Relaxed crystal structures

CuTc2O8 (P-1), relaxed in r2SCAN+U+rVV10:
{"group": "P-1", "cell": {"a": 5.645, "b": 5.8, "c": 5.681, "alpha": 87.05, "beta": 87.15, "gamma": 57.4}, "sites": [["Cu", "1a", 0, 0, 0], ["Tc", "2i", 0.3603, 0.3411, 0.2876], ["O", "2i", 0.2227, 0.2053, 0.1252], ["O", "2i", 0.724, 0.1583, 0.2533], ["O", "2i", 0.2319, 0.678, 0.1992], ["O", "2i", 0.2863, 0.3251, 0.5775]]}

CuTcO4 (R-3), relaxed in r2SCAN+U+rVV10:
{"group": "R-3", "cell": {"a": 5.695, "c": 20.738}, "sites": [["Cu", "6c", 0, 0, 0.4329], ["Tc", "6c", 0, 0, 0.2496], ["O", "6c", 0, 0, 0.3324], ["O", "18f", 0.6399, 0.6058, 0.111]]}

CuTcO4 (P-3), relaxed in r2SCAN+U+rVV10:
{"group": "P-3", "cell": {"a": 5.596, "c": 7.401}, "sites": [["Cu", "2d", "1/3", "2/3", 0.2576], ["Tc", "2d", "1/3", "2/3", 0.7538], ["O", "2d", "1/3", "2/3", 0.9866], ["O", "6g", 0.6428, 0.6123, 0.323]]}

CuTcAsO7 (P-1), relaxed in r2SCAN+U+rVV10:
{"group": "P-1", "cell": {"a": 4.945, "b": 4.819, "c": 11.979, "alpha": 88.38, "beta": 95.91, "gamma": 121.47}, "sites": [["Cu", "2i", 1.0107, 0.0202, 0.1814], ["As", "2i", 0.335, 0.6679, -0.0011], ["Tc", "2i", 0.3427, 0.6844, 0.347], ["O", "2i", 0.4029, 0.0051, 0.0875], ["O", "2i", 0.0203, 0.3701, 0.0834], ["O", "2i", 0.6595, 0.6467, 0.0831], ["O", "2i", 0.6935, 0.0212, 0.321], ["O", "2i", 1.0249, 0.714, 0.2849], ["O", "2i", 0.3318, 0.3555, 0.2851], ["O", "2i", 0.3227, 0.642, 0.4861]]}

CuSO4 (P-1), relaxed in r2SCAN+U+rVV10:
{"group": "P-1", "cell": {"a": 5.102, "b": 4.784, "c": 7.141, "alpha": 91.19, "beta": 101.6, "gamma": 123.25}, "sites": [["Cu", "2i", 0.3237, 0.6334, 0.0084], ["S", "2i", 0.1798, 0.0682, 0.2601], ["O", "2i", 0.3971, 0.0432, 0.1455], ["O", "2i", 0.1527, 0.3502, 0.1968], ["O", "2i", 0.8486, 0.7452, 0.1892], ["O", "2i", 0.3063, 0.1183, 0.4619]]}

CuS4O13 (P-1), relaxed in r2SCAN+U+rVV10:
{"group": "P-1", "cell": {"a": 9.54, "b": 5.087, "c": 13.408, "alpha": 68.45, "beta": 122.46, "gamma": 121.13}, "sites": [["Cu", "1a", 0, 0, 0], ["Cu", "1d", 0.5, 0, 0], ["S", "2i", 0.4235, 0.271, 0.1429], ["S", "2i", 0.9225, 0.3215, 0.1357], ["S", "2i", 0.9414, 0.3533, 0.3545], ["S", "2i", 0.6038, -0.0381, 0.3716], ["O", "2i", 0.245, 1.0115, 0.1144], ["O", "2i", 0.5325, 0.2529, 0.1031], ["O", "2i", 0.4246, 0.5696, 0.12], ["O", "2i", 0.7494, 1.0522, 0.1013], ["O", "2i", 1.057, 0.3076, 0.122], ["O", "2i", 0.9007, 0.6117, 0.0923], ["O", "2i", 0.5314, 0.2303, 0.2892], ["O", "2i", 1.0076, 0.2886, 0.2816], ["O", "2i", 0.7519, 0.0369, 0.3279], ["O", "2i", 0.8951, 0.6109, 0.2983], ["O", "2i", 0.4668, 0.6708, 0.335], ["O", "2i", 1.0673, 0.3229, 0.4742], ["O", "2i", 0.6942, 0.0355, 0.4885]]}

Cu2TiSi4O12 (C2/m), relaxed in r2SCAN+U+rVV10:
{"group": "C2/m", "cell": {"a": 5.36, "b": 8.956, "c": 9.401, "beta": 92.24}, "sites": [["Cu", "4g", 0, 0.3407, 0], ["Ti", "2a", 0, 0, 0], ["Si", "8j", 0.1296, 0.1691, 0.3008], ["O", "4i", 0.1574, 0, 0.3572], ["O", "4i", 0.31, 0, 0.9088], ["O", "8j", 0.1209, 0.1676, 0.1259], ["O", "8j", 0.1269, 0.2385, 0.6438]]}

CuS4O13 (C2/c), relaxed in r2SCAN+U+rVV10:
{"group": "C2/c", "cell": {"a": 4.756, "b": 8.589, "c": 23.444, "beta": 111.89}, "sites": [["Cu", "4a", 0, 0, 0], ["S", "8f", 0.6243, 0.1528, 0.0724], ["S", "8f", 0.9734, 1.0122, 0.1876], ["O", "8f", 0.4289, 0.016, 0.0539], ["O", "8f", 0.8895, 0.1414, 0.0558], ["O", "8f", 0.4724, 0.3, 0.0602], ["O", "8f", 0.7565, 0.1494, 0.1471], ["O", "8f", 0.2566, 1.0184, 0.1812], ["O", "8f", 0.8078, 0.8727, 0.1823], ["O", "4e", 0, 0.1043, 0.25]]}

CuS4O13 (P21/c), relaxed in r2SCAN+U+rVV10:
{"group": "P2_1/c", "cell": {"a": 8.205, "b": 5.098, "c": 23.04, "beta": 103.24}, "sites": [["Cu", "2a", 0, 0, 0], ["Cu", "2d", 0.5, 0.5, 0], ["S", "4e", 0.7174, 0.0158, 0.071], ["S", "4e", 0.2135, 0.4663, 0.0685], ["S", "4e", 0.4117, 0.2312, 0.1764], ["S", "4e", 0.7646, 0.2855, 0.1842], ["O", "4e", 0.8676, 0.1253, 0.0563], ["O", "4e", 0.5707, 0.1798, 0.0512], ["O", "4e", 0.692, 0.7413, 0.0599], ["O", "4e", 0.3537, 0.5959, 0.0513], ["O", "4e", 0.0685, 0.628, 0.0624], ["O", "4e", 0.1892, 0.1991, 0.0458], ["O", "4e", 0.7547, 0.023, 0.1443], ["O", "4e", 0.2733, 0.4333, 0.1415], ["O", "4e", 0.5729, 0.3927, 0.1634], ["O", "4e", 0.4011, 0.987, 0.1468], ["O", "4e", 0.8615, 0.4775, 0.1637], ["O", "4e", 0.4065, 0.2584, 0.2368], ["O", "4e", 0.7943, 0.1941, 0.2435]]}
